Relaxed structures: In0.5Ga0.5As0.5Sb0.5/In0.1875Al0.8125As on InP(001)

Each layer is strained to the substrate's lattice, and an alloy is one quasirandom cell.

Bulk In0.5Ga0.5As0.5Sb0.5, strained in its (001) plane (8 As, 8 Ga, 8 In and 8 Sb atoms), relaxed in r2SCAN+rVV10:
32
Lattice="8.3226 0 0 0 8.3226 0 0 0 12.5925" pbc="T T T"
Ga 4.113 4.151 0.648
Ga 4.18 0.015 0.73
Ga 0.07 4.228 0.723
In 8.28 8.277 0.845
As 2.118 4.209 2.07
Sb 6.226 4.1 2.22
As 2.216 8.284 2.185
As 6.083 0.046 2.297
In 2.126 2.122 3.643
Ga 6.171 1.988 3.76
In 2.211 6.205 3.776
In 6.119 6.309 3.915
Sb 8.25 2.008 5.303
Sb 4.212 2.153 5.461
Sb 0.051 6.295 5.489
As 4.117 6.183 5.574
Ga 4.197 4.244 7.029
In 8.262 4.086 7.104
In 4.115 8.264 7.142
In 0.094 0.068 7.276
Sb 2.194 4.079 8.68
As 2.152 0.07 8.85
Sb 6.107 4.2 8.819
Sb 6.218 8.293 8.942
Ga 2.236 2.022 10.29
Ga 6.09 2.118 10.396
In 2.099 6.28 10.379
Ga 6.215 6.206 10.507
Sb 0.031 2.153 11.738
As 4.131 2.062 11.872
As 8.251 6.181 11.873
As 4.227 6.263 11.945

A superlattice of the two layers (20 Al, 36 As, 12 Ga, 16 In and 12 Sb atoms), relaxed in r2SCAN:
96
Lattice="8.3226 0 0 0 8.3226 0 0 0 35.6733" pbc="T T T"
Ga 4.17 0.009 0.701
Ga 0.061 4.167 0.659
Ga 4.119 4.156 0.669
In 8.305 8.315 0.778
As 2.095 4.185 2.045
As 6.102 0.04 2.24
Sb 6.245 4.109 2.205
As 2.213 8.294 2.163
In 2.126 2.118 3.637
Ga 6.178 1.98 3.719
In 2.185 6.198 3.735
In 6.141 6.322 3.887
Sb 8.244 2.003 5.286
Sb 4.226 2.152 5.434
As 4.115 6.183 5.522
Sb 0.054 6.295 5.482
Ga 4.196 4.25 6.998
In 8.258 4.082 7.089
In 4.115 8.257 7.109
In 0.091 0.07 7.263
Sb 2.196 4.08 8.66
As 2.154 0.07 8.826
Sb 6.1 4.203 8.802
Sb 6.212 8.293 8.924
Ga 2.234 2.019 10.271
Ga 6.086 2.118 10.38
In 2.1 6.284 10.362
Ga 6.21 6.209 10.494
Sb 0.031 2.159 11.726
As 4.126 2.053 11.855
As 8.25 6.177 11.856
As 4.224 6.273 11.939
Ga 4.098 4.146 13.208
Ga 4.185 0.022 13.337
Ga 0.072 4.233 13.314
In 8.274 8.274 13.416
As 2.128 4.212 14.66
Sb 6.2 4.095 14.775
As 2.198 8.285 14.771
As 6.104 0.063 14.905
In 2.112 2.118 16.231
Ga 6.181 2.022 16.363
In 2.225 6.215 16.371
In 6.09 6.289 16.476
Sb 8.255 2.158 17.929
Sb 4.197 2.084 18.043
Sb 0.026 6.168 18.034
As 4.126 6.248 18.192
Al 4.167 4.234 19.583
Al 4.15 8.258 19.589
In 0.013 0.032 19.679
Al 8.305 4.139 19.666
As 2.111 4.151 20.996
As 6.202 4.169 21.017
As 2.216 0.001 21.104
As 6.11 8.313 21.085
Al 2.148 2.097 22.41
Al 6.173 2.091 22.4
Al 2.128 6.219 22.403
Al 6.192 6.23 22.416
As 8.32 2.081 23.631
As 0.002 6.241 23.653
As 4.163 2.093 23.869
As 4.158 6.228 23.857
In 0.002 0.005 25.224
In 0 4.155 25.228
Al 4.163 4.163 25.238
Al 4.161 8.319 25.242
As 2.177 0.001 26.715
As 6.148 0 26.713
As 2.191 4.16 26.697
As 6.134 4.161 26.696
Al 2.131 2.092 28.056
Al 6.196 2.092 28.054
Al 2.13 6.231 28.054
Al 6.198 6.229 28.053
As 0.002 2.176 29.33
As 0.002 6.146 29.329
As 4.164 2.074 29.484
As 4.165 6.248 29.483
Al 0.005 4.162 30.8
Al 4.163 4.16 30.832
In 8.321 8.321 30.808
Al 4.169 0 30.861
As 2.086 4.163 32.193
As 6.244 4.159 32.184
As 6.162 0.002 32.308
As 2.168 8.319 32.29
Al 2.1 2.098 33.588
Al 6.232 2.115 33.605
Al 2.107 6.223 33.6
Al 6.226 6.207 33.595
As 0.014 2.148 34.919
As 0.002 6.173 34.909
As 4.157 2.089 34.973
As 4.172 6.235 34.987
